Relaxed point defects in Cd4P2O9 (P21/c)

Each is one defect in a periodic cell, named by the atoms that it adds and removes. Nearby atoms may have rearranged, and its site needn't be the most stable one. Unless it was free, the lattice is the bulk crystal's, which may come from another functional.

One interstitial Cd atom (Cd33O72P16, charge +2), loosely relaxed in r2SCAN:
121
Lattice="5.9437 0 -9.0019 -4.6735 8.4628 -8.832 4.6735 8.4628 8.832" pbc="T T T"
O 0.584 8.48 -16.478
O 2.684 8.423 -14.605
Cd 1.643 6.701 -13.408
Cd 1.9 10.141 -13.259
O 3.667 11.267 -13.203
Cd 3.803 4.641 -11.924
O 2.169 8.31 -11.77
Cd 3.801 13.01 -11.824
O -1.434 8.123 -11.217
P 3.62 8.276 -11.132
O 2.045 4.125 -10.714
O 2.002 12.571 -10.662
O 3.858 6.831 -10.598
Cd 0.47 9.013 -10.546
O 3.734 9.35 -10.054
Cd -1.184 6.346 -9.848
O 0.697 7.114 -9.252
Cd 5.734 15.347 -9.226
Cd 2.312 5.766 -9.096
Cd 5.832 6.775 -8.975
Cd -1.098 11.193 -8.721
O 0.583 9.933 -8.64
Cd 2.595 10.616 -8.464
O 4.22 5.529 -8.054
O 4.387 13.975 -8.065
O 4.573 3.054 -7.965
O 4.576 11.468 -8.01
O 1.481 4.104 -7.776
O -2.226 7.763 -7.813
O 1.747 12.583 -7.694
O 5.107 8.482 -7.611
Cd 0.774 8.091 -7.354
O -2.601 10.209 -7.249
P 4.783 12.764 -7.196
P 4.63 4.357 -7.129
O 6.314 12.907 -6.922
O 2.744 8.868 -6.809
O 6.064 4.671 -6.675
P -2.255 8.821 -6.668
P 0.55 4.302 -6.587
P 0.768 12.833 -6.555
P 4.323 0.126 -6.424
P 4.193 8.574 -6.382
O 0.747 5.738 -6.02
O -0.828 8.83 -6.014
O 1.035 14.251 -5.956
O 3.681 4.254 -5.928
O 4.005 12.728 -5.882
O 7.227 8.389 -5.732
O 0.757 3.198 -5.552
O 4.403 15.756 -5.578
O 4.705 1.316 -5.51
O 4.279 7.273 -5.548
O 4.587 9.759 -5.463
O 0.959 11.743 -5.482
Cd 6.275 6.449 -4.974
O -2.399 5.706 -4.836
Cd 3.049 2.57 -4.563
Cd -0.609 6.898 -4.561
Cd 2.936 14.347 -4.569
Cd 2.893 5.872 -4.472
Cd 3.031 11.097 -4.495
Cd 6.423 9.981 -4.272
Cd -0.329 10.394 -4.164
O 8.191 11.208 -4.23
O 1.612 1.185 -3.551
O 1.315 7.193 -3.581
O 5.054 5.223 -3.465
O 1.325 15.607 -3.538
O 1.65 9.672 -3.376
O -1.341 8.544 -3.26
O 5.018 13.821 -3.336
O 2.128 4.188 -3.147
O 4.941 11.259 -3.099
O 4.978 2.695 -3.037
O 2.171 12.78 -2.969
O 6.874 8.297 -2.866
P 1.745 16.834 -2.702
P 1.705 8.332 -2.604
P 5.23 4.115 -2.419
P 5.253 12.605 -2.408
O -0.223 3.782 -2.313
P 8.326 8.324 -2.285
O 3.13 7.982 -2.145
O -0.194 12.468 -2.09
P 1.236 4.099 -1.906
O 8.553 6.905 -1.669
P 1.273 12.649 -1.738
Cd 5.128 8.596 -1.623
O 0.763 8.388 -1.393
O 4.259 4.336 -1.268
O 8.501 9.433 -1.242
O 4.344 12.767 -1.193
O 1.305 5.401 -1.08
O 1.655 2.92 -0.991
O 1.648 11.43 -0.862
O 1.467 13.93 -0.811
Cd 3.297 6.199 -0.409
Cd 7.066 5.746 -0.252
O 5.31 6.92 -0.197
Cd -0.008 10.07 -0.113
Cd 0.064 1.691 -0.034
Cd 3.617 11.019 -0.02
O 5.328 9.825 0.12
Cd 7.271 10.695 0.274
O 2.013 7.273 1.128
O 2.019 9.809 1.339
Cd 5.564 8.103 1.581
O 3.995 4.364 1.702
O 3.72 12.666 1.705
Cd 2.1 14.271 1.784
O 7.554 8.881 1.959
P 2.239 8.443 2.088
O 3.691 8.468 2.648
Cd 1.997 11.545 2.739
Cd 2.135 3.95 2.799
O 2.322 5.682 4.197
Cd 4.081 6.836 4.235
Cd 4.283 10.497 4.894
O 3.366 8.526 5.574
O 5.583 8.474 7.414

One interstitial Cd atom (Cd33O72P16, charge +1, atomic moments summing to 0.6 μB), loosely relaxed in r2SCAN:
121
Lattice="5.9437 0 -9.0019 -4.6735 8.4628 -8.832 4.6735 8.4628 8.832" pbc="T T T"
O 0.57 8.492 -16.466
O 2.677 8.463 -14.59
Cd 1.651 6.691 -13.425
Cd 1.888 10.146 -13.227
O 3.645 11.283 -13.181
Cd 3.816 4.627 -11.929
O 2.174 8.306 -11.754
Cd 3.81 13.024 -11.8
O -1.45 8.078 -11.195
P 3.628 8.299 -11.119
O 2.043 4.133 -10.717
O 1.995 12.577 -10.662
O 3.874 6.875 -10.543
Cd 0.45 8.974 -10.539
O 3.735 9.405 -10.069
Cd -1.242 6.326 -9.755
O 0.668 7.099 -9.22
Cd 5.752 15.331 -9.171
Cd 2.308 5.777 -9.104
Cd 5.829 6.776 -8.986
O 0.586 9.937 -8.654
Cd -1.091 11.201 -8.708
Cd 2.592 10.64 -8.477
O 4.222 5.522 -8.063
O 4.343 13.98 -8.058
O 4.607 3.053 -7.966
O 4.578 11.481 -8.012
O 1.54 4.093 -7.773
O -2.253 7.841 -7.822
O 1.709 12.597 -7.723
O 5.092 8.486 -7.626
Cd 0.762 8.114 -7.34
O -2.618 10.267 -7.221
P 4.743 12.775 -7.181
P 4.652 4.361 -7.137
Cd -2.528 5.827 -7.027
O 6.254 12.955 -6.853
O 2.74 8.896 -6.797
O 6.085 4.701 -6.696
P -2.268 8.868 -6.656
P 0.624 4.264 -6.568
P 0.745 12.846 -6.572
P 4.314 0.129 -6.41
P 4.192 8.582 -6.388
O 0.835 5.682 -5.964
O -0.839 8.874 -6.006
O 1.027 14.257 -5.963
O 3.723 4.248 -5.923
O 3.92 12.714 -5.895
O 7.219 8.378 -5.741
O 0.853 3.134 -5.559
O 4.27 7.277 -5.56
O 4.392 15.757 -5.57
O 4.698 1.315 -5.493
O 4.606 9.756 -5.467
O 0.917 11.741 -5.517
Cd 6.266 6.449 -4.97
O -2.378 5.716 -4.811
Cd 3.042 2.565 -4.567
Cd -0.597 6.916 -4.583
Cd 2.932 14.34 -4.557
Cd 2.876 5.863 -4.499
Cd 3.027 11.071 -4.519
Cd 6.449 9.984 -4.279
O 8.216 11.201 -4.253
Cd -0.337 10.434 -4.111
O 1.314 7.182 -3.569
O 1.623 1.163 -3.543
O 5.05 5.229 -3.464
O 1.314 15.591 -3.541
O 1.654 9.659 -3.39
O 5.014 13.793 -3.364
O -1.335 8.552 -3.251
O 2.131 4.187 -3.145
O 4.951 11.234 -3.084
O 4.965 2.701 -3.03
O 2.171 12.717 -3.034
O 6.883 8.29 -2.861
P 1.736 16.81 -2.695
P 1.711 8.327 -2.606
P 5.223 4.121 -2.419
P 5.25 12.597 -2.415
O -0.213 3.757 -2.301
P 8.337 8.316 -2.285
O 3.139 7.977 -2.155
O -0.188 12.306 -2.189
P 1.244 4.086 -1.902
P 1.266 12.588 -1.808
O 8.573 6.901 -1.662
Cd 5.123 8.641 -1.639
O 0.778 8.393 -1.39
O 4.254 4.344 -1.266
O 8.514 9.428 -1.246
O 4.334 12.769 -1.205
O 1.306 5.384 -1.07
O 1.677 2.905 -0.998
O 1.671 11.41 -0.892
O 1.387 13.901 -0.941
Cd 3.296 6.204 -0.409
Cd 7.048 5.767 -0.265
O 5.302 6.95 -0.219
Cd -0.006 10.083 -0.121
Cd 0.093 1.677 -0.024
Cd 3.628 11.042 0.014
O 5.344 9.841 0.119
Cd 7.301 10.688 0.268
O 2.005 7.269 1.122
O 2.008 9.807 1.335
Cd 5.56 8.116 1.57
O 3.968 4.409 1.685
O 3.796 12.634 1.747
O 7.546 8.891 1.974
P 2.23 8.441 2.079
O 3.684 8.464 2.636
Cd 1.976 11.589 2.715
Cd 2.136 3.955 2.817
O 2.315 5.688 4.218
Cd 4.078 6.835 4.221
Cd 4.299 10.488 4.877
O 3.368 8.518 5.566
O 5.564 8.459 7.412

One interstitial P atom (Cd32O72P17, charge +5), loosely relaxed in r2SCAN:
121
Lattice="5.9437 0 -9.0019 -4.6735 8.4628 -8.832 4.6735 8.4628 8.832" pbc="T T T"
O 2.568 8.416 -14.51
Cd 1.697 6.448 -13.907
Cd 1.779 10.041 -13.181
O 3.524 11.207 -13.191
Cd 4.048 4.406 -12.081
Cd 3.777 12.906 -11.836
O 2.297 8.439 -11.615
O -1.556 7.929 -11.119
P 3.755 8.565 -11.072
O 2.246 4.273 -10.774
O 1.993 12.81 -10.632
Cd 0.439 8.516 -10.521
O 4.083 7.226 -10.356
O 3.891 9.771 -10.129
Cd 2.5 6.11 -9.39
Cd -1.505 6.357 -9.219
O 0.57 6.857 -8.991
Cd 5.852 10.261 -8.968
Cd 5.832 15.31 -8.926
O 0.666 9.814 -8.834
Cd -1.033 11.013 -8.733
Cd 2.579 10.718 -8.505
O 4.274 5.524 -8.191
O 4.4 3 -8.084
O 1.514 4.182 -7.954
O 4.278 14.069 -7.938
O 4.524 11.573 -7.802
O 1.606 12.641 -7.785
O -2.653 7.526 -7.719
O 5.115 0.147 -7.589
O 5.163 8.511 -7.559
P 4.532 4.303 -7.335
Cd 0.823 8.179 -7.297
O -2.692 10.054 -7.316
P 4.646 12.89 -7.009
O 2.785 8.936 -6.825
P -2.442 8.644 -6.691
P 0.678 12.769 -6.586
O 6.102 13.14 -6.578
O 5.791 4.446 -6.513
P 4.217 0.199 -6.357
P 4.207 8.585 -6.358
P 1.696 4.328 -6.338
O 3.298 4.282 -6.219
O -0.968 8.624 -6.149
O 1.247 5.685 -5.906
O 0.881 14.153 -5.9
O 3.731 12.843 -5.781
O 1.188 3.085 -5.694
O 4.232 7.215 -5.599
O 7.288 8.357 -5.646
O 0.906 11.621 -5.614
O 4.525 1.418 -5.451
O 4.297 15.84 -5.516
O 4.605 9.682 -5.348
Cd 6.255 6.397 -5.244
O -2.236 5.595 -4.829
Cd -0.685 6.979 -4.563
Cd 3.049 11.089 -4.536
Cd 6.559 10.095 -4.392
Cd 2.984 14.412 -4.316
Cd 2.916 6.056 -4.19
Cd -0.396 10.557 -4.15
Cd 3.067 2.497 -4.146
O 1.218 15.585 -3.586
O 1.567 9.728 -3.528
O 1.551 1.121 -3.441
O 1.24 7.235 -3.45
O 5.008 5.536 -3.309
O 5.154 14.017 -3.259
O 5.024 2.99 -3.159
O -1.231 8.683 -3.243
O 5.135 11.443 -3.219
O 2.075 4.268 -3.087
O 2.361 12.68 -2.965
P 1.655 8.48 -2.656
O 6.893 8.576 -2.726
P 1.645 16.725 -2.634
O -0.103 12.343 -2.452
P 5.504 12.731 -2.541
P 5.23 4.282 -2.359
P 8.366 8.365 -2.258
Cd 5.161 7.507 -2.19
O 3.158 8.329 -2.226
O -0.187 3.835 -1.997
P 1.295 12.588 -1.861
P 1.284 4.158 -1.759
O 8.503 6.994 -1.557
O 0.805 16.828 -1.369
O 0.9 8.626 -1.325
O 8.688 9.543 -1.314
O 4.25 4.381 -1.212
O 4.616 12.783 -1.154
O 1.304 13.887 -1.014
O 1.776 2.949 -0.925
O 1.452 5.45 -0.916
O 1.619 11.412 -0.902
Cd 3.025 9.745 -0.489
Cd 7.066 5.894 -0.155
Cd 0.105 1.694 -0.111
O 5.256 7.167 -0.071
Cd 0.002 6.917 -0.026
Cd 3.398 5.954 0.124
O 5.035 10.634 0.092
Cd 7.304 10.201 0.165
P 4.792 12.124 0.244
O 2.122 7.445 1.144
O 3.681 12.65 1.059
O 2.057 9.931 1.504
O 3.873 4.273 1.688
Cd 5.637 7.732 1.972
O 7.415 8.902 1.977
P 2.298 8.559 2.198
Cd 2.158 12.267 2.569
O 3.771 8.542 2.746
Cd 1.982 3.707 2.755
O 2.199 5.52 4.101
Cd 3.937 6.652 4.372
O 2.453 11.169 4.395
Cd 4.311 10.185 4.491
O 3.346 8.438 5.55

O in place of one Cd atom (Cd31O73P16, charge -2), loosely relaxed in r2SCAN:
120
Lattice="5.9437 0 -9.0019 -4.6735 8.4628 -8.832 4.6735 8.4628 8.832" pbc="T T T"
O 0.54 8.456 -16.464
O 2.58 8.524 -14.522
Cd 1.645 6.739 -13.472
O 3.58 11.181 -13.129
Cd 1.785 9.996 -12.91
Cd 3.883 13.007 -11.855
Cd 3.755 4.637 -11.804
O 2.198 8.193 -11.639
O -1.539 7.739 -11.441
P 3.649 8.239 -11.112
O 2.024 12.704 -10.728
O 2.02 4.133 -10.599
O 3.904 6.866 -10.397
O 3.862 9.431 -10.152
O -0.161 9.183 -9.712
Cd -1.09 6.906 -9.49
Cd 2.293 5.812 -9.018
Cd 5.842 6.841 -8.985
Cd -1.155 11.02 -8.988
Cd 2.645 10.683 -8.761
O 0.689 9.828 -8.601
O 0.531 6.521 -8.199
O 4.278 5.507 -8.062
O 4.225 14.006 -8.117
O 4.659 3.035 -7.956
O 4.588 11.526 -8.034
O 1.652 12.512 -7.831
O -2.516 7.56 -7.687
O 1.731 4.018 -7.642
O 5.11 8.577 -7.64
O -2.638 10.085 -7.349
P 4.678 12.839 -7.209
P 4.733 4.348 -7.145
Cd 0.94 8.232 -7.139
O 6.145 13.182 -6.92
O 6.194 4.703 -6.791
P -2.389 8.696 -6.671
O 2.826 9.16 -6.735
P 0.668 12.719 -6.675
P 0.781 4.092 -6.455
P 4.288 0.099 -6.41
P 4.257 8.702 -6.376
O -0.941 8.731 -6.051
O 0.9 14.12 -6.053
O 3.899 4.272 -5.867
O 3.83 12.737 -5.939
O 7.222 8.383 -5.756
O 1.043 2.839 -5.577
O 0.987 5.372 -5.622
O 4.258 7.359 -5.61
O 0.843 11.591 -5.637
O 4.342 15.706 -5.608
O 4.677 1.258 -5.472
O 4.735 9.816 -5.418
Cd 6.263 6.426 -5.091
Cd -0.577 6.793 -4.751
O -2.403 5.739 -4.635
Cd 3.024 11.078 -4.592
Cd 3.077 2.514 -4.515
Cd 2.94 5.87 -4.449
O 8.281 11.306 -4.36
Cd 2.928 14.399 -4.437
Cd 6.593 10.067 -4.315
Cd -0.407 10.32 -4.139
O 1.104 15.612 -3.726
O 1.299 7.203 -3.628
O 1.625 1.132 -3.459
O 1.641 9.663 -3.468
O 5.14 13.677 -3.486
O 4.998 3.011 -3.277
O 5.052 5.554 -3.345
O -1.307 8.383 -3.264
O 2.159 12.678 -3.176
O 2.204 4.176 -3.087
O 4.965 11.192 -2.959
O 6.899 8.386 -2.807
P 1.686 16.679 -2.764
P 1.705 8.34 -2.664
P 5.242 4.292 -2.476
O -0.202 3.88 -2.445
P 5.239 12.614 -2.383
P 8.369 8.341 -2.267
O 3.138 7.986 -2.237
O -0.148 12.259 -2.23
P 1.215 4.144 -1.926
P 1.318 12.62 -1.887
Cd 5.067 8.752 -1.69
O 8.602 6.954 -1.629
O 0.804 8.437 -1.428
O 0.929 16.774 -1.425
O 4.3 4.357 -1.277
O 8.593 9.497 -1.266
O 4.287 12.962 -1.254
O 1.299 5.458 -1.114
O 1.443 13.929 -1.104
O 1.521 2.981 -0.958
O 1.752 11.431 -0.986
Cd 3.297 6.177 -0.375
Cd 6.993 5.848 -0.269
O 5.254 7.039 -0.228
Cd 0.088 1.554 -0.062
Cd 0.103 10.172 -0.11
O 5.317 9.93 0.076
Cd 3.647 11.247 0.073
Cd 0.074 15.178 0.106
Cd 7.332 10.675 0.244
O 2.026 7.406 1.072
O 1.975 9.952 1.384
Cd 5.507 8.242 1.543
O 3.891 4.217 1.557
O 7.53 8.871 1.941
O 3.989 12.501 1.882
P 2.213 8.583 2.053
O 3.669 8.573 2.631
Cd 2.117 3.697 2.784
Cd 2.045 12.456 2.837
O 2.266 5.562 4.12
Cd 3.935 6.82 4.075
Cd 4.305 10.449 4.781
O 3.345 8.533 5.536

O in place of one Cd atom (Cd31O73P16, charge -1, atomic moments summing to 0.9 μB), loosely relaxed in r2SCAN:
120
Lattice="5.9437 0 -9.0019 -4.6735 8.4628 -8.832 4.6735 8.4628 8.832" pbc="T T T"
O 0.499 8.481 -16.464
O 2.608 8.481 -14.538
Cd 1.632 6.743 -13.422
O 3.571 11.207 -13.108
Cd 1.804 10 -12.901
Cd 3.764 4.523 -11.808
Cd 3.844 13.041 -11.816
O 2.243 8.216 -11.644
O -1.527 7.846 -11.318
P 3.676 8.291 -11.087
O 1.981 12.685 -10.726
O 2.036 4.024 -10.593
O 3.991 6.909 -10.43
O 3.848 9.45 -10.08
O 0.194 9.396 -9.795
Cd -1.268 6.512 -9.533
Cd 2.352 5.826 -9.144
Cd 5.863 6.806 -8.966
O 0.682 7.027 -8.945
Cd 5.955 15.22 -8.906
Cd -1.172 11.12 -8.828
O 0.644 9.85 -8.574
Cd 2.723 10.59 -8.55
O 4.262 5.513 -8.061
O 4.195 13.998 -8.114
O 4.631 3.04 -7.974
O 4.657 11.535 -7.976
O 1.653 12.452 -7.81
O 1.67 4.141 -7.732
O -2.504 7.501 -7.717
O 5.088 8.533 -7.633
O -2.598 10.031 -7.368
P 4.695 12.87 -7.184
P 4.695 4.347 -7.145
Cd 0.89 7.913 -7.093
O 6.144 13.286 -6.902
O 6.148 4.685 -6.753
O 2.766 8.977 -6.763
P -2.366 8.634 -6.694
P 0.723 4.3 -6.554
P 0.713 12.688 -6.622
P 4.286 0.137 -6.383
P 4.222 8.621 -6.376
O -0.91 8.645 -6.086
O 0.961 14.098 -6.026
O 3.819 4.252 -5.894
O 0.955 5.693 -5.876
O 3.855 12.749 -5.911
O 7.232 8.362 -5.776
O 0.935 3.15 -5.557
O 4.275 7.297 -5.589
O 0.926 11.569 -5.582
O 4.345 15.74 -5.582
O 4.718 1.293 -5.462
O 4.659 9.772 -5.443
Cd 6.282 6.437 -5.013
Cd -0.635 6.864 -4.559
Cd 3.047 2.521 -4.549
O -2.406 5.741 -4.549
Cd 2.919 5.863 -4.458
Cd 3.058 11.073 -4.534
O 8.272 11.284 -4.46
Cd 2.918 14.391 -4.484
Cd 6.579 10.035 -4.392
Cd -0.372 10.429 -4.069
O 1.168 15.591 -3.686
O 1.309 7.183 -3.579
O 1.607 1.126 -3.515
O 1.662 9.653 -3.436
O 5.156 13.632 -3.432
O 5.001 5.513 -3.342
O 4.945 2.97 -3.24
O -1.269 8.529 -3.218
O 2.153 4.178 -3.126
O 2.208 12.69 -3.135
O 4.979 11.127 -2.982
O 6.881 8.349 -2.859
P 1.697 16.706 -2.739
P 1.726 8.337 -2.635
P 5.2 4.262 -2.461
O -0.214 3.766 -2.382
P 5.253 12.535 -2.369
P 8.346 8.318 -2.292
O -0.139 12.264 -2.314
O 3.168 7.982 -2.223
P 1.217 4.087 -1.924
P 1.308 12.597 -1.894
O 8.583 6.922 -1.662
Cd 5.102 8.797 -1.684
O 0.841 8.419 -1.388
O 0.869 16.812 -1.441
O 8.532 9.463 -1.273
O 4.262 4.347 -1.25
O 4.296 12.833 -1.226
O 1.286 5.387 -1.091
O 1.397 13.904 -1.08
O 1.592 2.905 -0.999
O 1.714 11.418 -0.977
Cd 3.285 6.252 -0.491
Cd 6.959 5.797 -0.27
O 5.266 7.041 -0.25
Cd 0.058 1.569 -0.079
Cd 0.103 10.127 -0.072
O 5.314 9.927 0.126
Cd 3.594 11.169 0.147
Cd 7.3 10.73 0.227
O 2.057 7.364 1.073
O 2.001 9.912 1.369
Cd 5.551 8.193 1.533
O 3.92 4.179 1.671
O 3.934 12.746 1.747
P 2.241 8.544 2.047
O 7.514 8.941 2.027
O 3.696 8.548 2.628
Cd 2.078 3.724 2.828
Cd 2.052 12.55 2.825
O 2.292 5.584 4.136
Cd 3.985 6.817 4.11
Cd 4.294 10.427 4.725
O 3.335 8.53 5.523

O in place of one P atom (Cd32O73P15, charge +1), loosely relaxed in r2SCAN:
120
Lattice="5.9437 0 -9.0019 -4.6735 8.4628 -8.832 4.6735 8.4628 8.832" pbc="T T T"
O 2.552 8.32 -14.54
Cd 1.571 6.419 -13.808
O 3.616 11.211 -13.274
Cd 1.92 9.966 -13.166
Cd 3.858 4.331 -11.917
Cd 3.821 12.878 -11.798
O 2.22 8.353 -11.53
O -1.548 7.994 -11.155
P 3.673 8.401 -10.975
O 2.018 4.131 -10.759
O 2.003 12.623 -10.66
Cd 0.338 8.842 -10.48
O 3.941 7.04 -10.23
O 3.87 9.594 -10.029
Cd 2.258 5.878 -9.349
Cd -1.397 6.19 -9.28
O 0.54 7.065 -9.14
Cd 5.858 15.312 -8.932
O 0.617 9.907 -8.636
Cd -1.09 11.127 -8.632
Cd 2.589 10.713 -8.47
O 5.893 4.93 -8.095
O 4.289 13.931 -8.115
O 1.707 4.335 -7.858
O 4.622 11.468 -7.887
O 4.621 3.221 -7.775
O 1.609 12.672 -7.78
O -2.594 7.403 -7.716
O 5.108 0.132 -7.582
O 5.153 8.441 -7.62
O -0.757 4.556 -7.355
O -2.706 9.946 -7.355
Cd 0.801 8.093 -7.281
P 4.671 12.811 -7.123
O 2.787 8.878 -6.867
O 6.187 4.989 -6.808
P 0.683 4.479 -6.717
P -2.44 8.556 -6.71
O 6.101 13.152 -6.661
P 0.654 12.886 -6.611
O 4.754 3.388 -6.437
P 4.209 8.514 -6.413
P 4.201 0.1 -6.346
O -0.987 8.582 -6.109
O 0.952 5.827 -5.989
O 0.893 14.287 -5.971
O 3.586 3.875 -5.882
O 3.731 12.729 -5.916
O 0.753 3.279 -5.782
O 4.232 7.154 -5.661
O 7.282 8.367 -5.737
O 4.209 15.62 -5.714
O 0.798 11.746 -5.595
O 4.612 9.628 -5.421
O 4.63 1.088 -5.242
Cd 6.238 6.595 -4.81
O 8.17 5.673 -4.674
O -2.366 5.659 -4.57
Cd -0.66 6.882 -4.559
Cd 3.048 11.05 -4.571
Cd 2.86 5.81 -4.466
Cd 6.536 10.09 -4.461
Cd 2.839 14.349 -4.463
Cd 3.077 2.399 -4.265
Cd -0.353 10.396 -4.117
O 1.287 7.174 -3.586
O 1.509 1.118 -3.472
O 5.023 5.15 -3.51
O 1.66 9.641 -3.542
O 5.017 13.742 -3.465
O 1.188 15.562 -3.497
O 2.021 4.109 -3.193
O -1.314 8.527 -3.151
O 4.98 11.197 -3.124
O 2.144 12.651 -3.119
O 5.035 2.646 -2.982
O 6.898 8.498 -2.808
P 1.768 8.346 -2.701
P 1.644 16.75 -2.623
P 5.218 12.588 -2.473
P 5.231 4.088 -2.412
O 3.226 8.002 -2.359
O -0.182 12.149 -2.289
P 8.345 8.509 -2.196
O -0.232 3.789 -2.048
P 1.254 4.112 -1.857
P 1.252 12.543 -1.882
Cd 5.079 8.866 -1.663
O 8.574 7.155 -1.48
O 0.928 8.503 -1.428
O 4.246 4.298 -1.278
O 4.294 12.77 -1.281
O 0.839 16.882 -1.332
O 1.451 5.49 -1.195
O 8.513 9.71 -1.228
O 1.278 13.854 -1.061
O 1.733 2.974 -0.921
O 1.697 11.394 -0.947
Cd 3.387 6.211 -0.427
Cd 7.06 5.858 -0.307
O 5.331 7.068 -0.325
Cd 0.075 1.702 -0.079
Cd 0.058 6.934 -0.09
Cd 0.073 10.144 -0.031
Cd 3.585 11.127 0.114
O 5.302 9.918 0.193
Cd 7.248 10.77 0.424
O 2.182 7.443 1.086
O 2.033 9.97 1.447
Cd 5.543 8.093 1.543
O 3.865 4.449 1.627
P 2.295 8.588 2.098
O 7.448 9.014 2.087
O 3.751 8.605 2.716
Cd 2.188 12.504 2.704
Cd 2.112 3.977 2.846
Cd 3.951 6.884 4.283
Cd 4.303 10.316 4.418
O 2.368 11.215 4.403
O 3.372 8.63 5.638

O in place of one P atom (Cd32O73P15, charge -1, atomic moments summing to 1.7 μB), loosely relaxed in r2SCAN:
120
Lattice="5.9437 0 -9.0019 -4.6735 8.4628 -8.832 4.6735 8.4628 8.832" pbc="T T T"
O 0.478 8.479 -16.459
O 2.564 8.413 -14.545
Cd 1.649 6.509 -13.713
O 3.523 11.131 -13.365
Cd 1.79 9.982 -13.01
Cd 3.723 12.841 -11.962
Cd 3.848 4.548 -11.788
O 2.226 8.061 -11.684
O 0.138 10.512 -11.604
O -1.559 7.771 -11.051
P 3.673 8.161 -11.105
O 2.022 4.113 -10.65
O 4.001 6.747 -10.504
Cd 0.417 8.607 -10.478
O 2.627 12.289 -10.285
O 3.793 9.244 -10.038
Cd -1.396 6.18 -9.216
Cd -0.783 11.219 -9.243
Cd 2.33 5.771 -9.09
Cd 5.815 6.835 -8.962
O 0.606 6.969 -9.002
Cd 5.838 15.248 -8.973
O 0.674 9.87 -8.673
Cd 2.646 10.733 -8.683
O 4.632 3.085 -7.951
O 4.22 5.558 -7.968
O 4.248 13.999 -8.002
O 4.651 11.517 -7.869
O 1.687 4.085 -7.717
O -2.559 7.425 -7.696
O 1.64 12.619 -7.75
O 5.142 8.554 -7.597
O -2.651 9.968 -7.403
Cd 0.835 8.223 -7.267
P 4.698 4.369 -7.101
P 4.668 12.843 -7.077
O 6.165 4.719 -6.759
O 2.789 9.014 -6.758
P -2.418 8.601 -6.71
P 0.594 12.862 -6.683
P 0.695 4.302 -6.579
O 6.1 13.189 -6.615
P 4.252 0.153 -6.394
P 4.229 8.652 -6.368
O -0.962 8.618 -6.098
O 0.811 14.281 -6.055
O 0.939 5.72 -5.965
O 3.735 12.743 -5.857
O 3.882 4.25 -5.802
O 7.264 8.415 -5.704
O 4.672 1.368 -5.552
O 4.282 7.313 -5.601
O 0.661 11.779 -5.6
O 0.853 3.202 -5.533
O 4.311 15.805 -5.512
O 4.665 9.779 -5.405
Cd 6.324 6.455 -5.156
Cd -0.611 6.853 -4.654
O -2.325 5.642 -4.627
Cd 2.806 5.916 -4.603
Cd 3.011 11.055 -4.542
Cd 2.891 14.376 -4.468
Cd 6.567 10.113 -4.353
O 8.336 11.257 -4.365
Cd 3.222 2.546 -4.285
Cd -0.43 10.383 -4.141
O 1.209 15.589 -3.576
O 1.301 7.187 -3.535
O 1.585 9.659 -3.488
O 1.698 1.11 -3.396
O 4.855 5.987 -3.363
O 5.066 13.728 -3.404
O -1.327 8.461 -3.26
O 2.216 4.255 -3.089
O 2.19 12.665 -3.117
O 4.973 11.193 -3.027
O 6.947 8.477 -2.807
O 5.107 4.782 -2.732
P 1.666 8.38 -2.619
P 1.698 16.701 -2.614
O -0.166 12.155 -2.378
P 5.237 12.587 -2.393
O -0.122 3.744 -2.266
P 8.395 8.447 -2.222
O 3.097 8.135 -2.123
P 1.304 4.144 -1.861
P 1.248 12.519 -1.913
Cd 5.13 8.752 -1.692
O 4.444 4.705 -1.552
O 8.595 7.083 -1.528
O 0.732 8.466 -1.408
O 0.825 16.848 -1.362
O 8.617 9.636 -1.268
O 4.291 12.788 -1.211
O 1.325 5.462 -1.052
O 1.272 13.814 -1.059
O 1.69 11.357 -0.982
O 1.794 3.013 -0.921
Cd 7.033 5.727 -0.409
Cd 3.263 6.395 -0.413
O 5.323 6.986 -0.315
Cd 0.15 1.658 0
Cd 0.054 10.143 -0.027
Cd 3.604 11.069 0.09
O 5.312 9.836 0.161
Cd 7.31 10.632 0.332
O 2.029 7.498 1.09
O 3.87 4.388 1.406
O 2.019 10.026 1.493
Cd 5.54 8.028 1.555
O 3.926 12.773 1.641
O 7.475 8.897 1.993
P 2.264 8.623 2.116
Cd 2.152 3.704 2.595
O 3.72 8.569 2.671
Cd 2.122 12.366 2.813
O 2.302 5.543 4.101
Cd 3.955 6.845 4.236
Cd 4.379 10.446 4.806
O 3.404 8.565 5.59
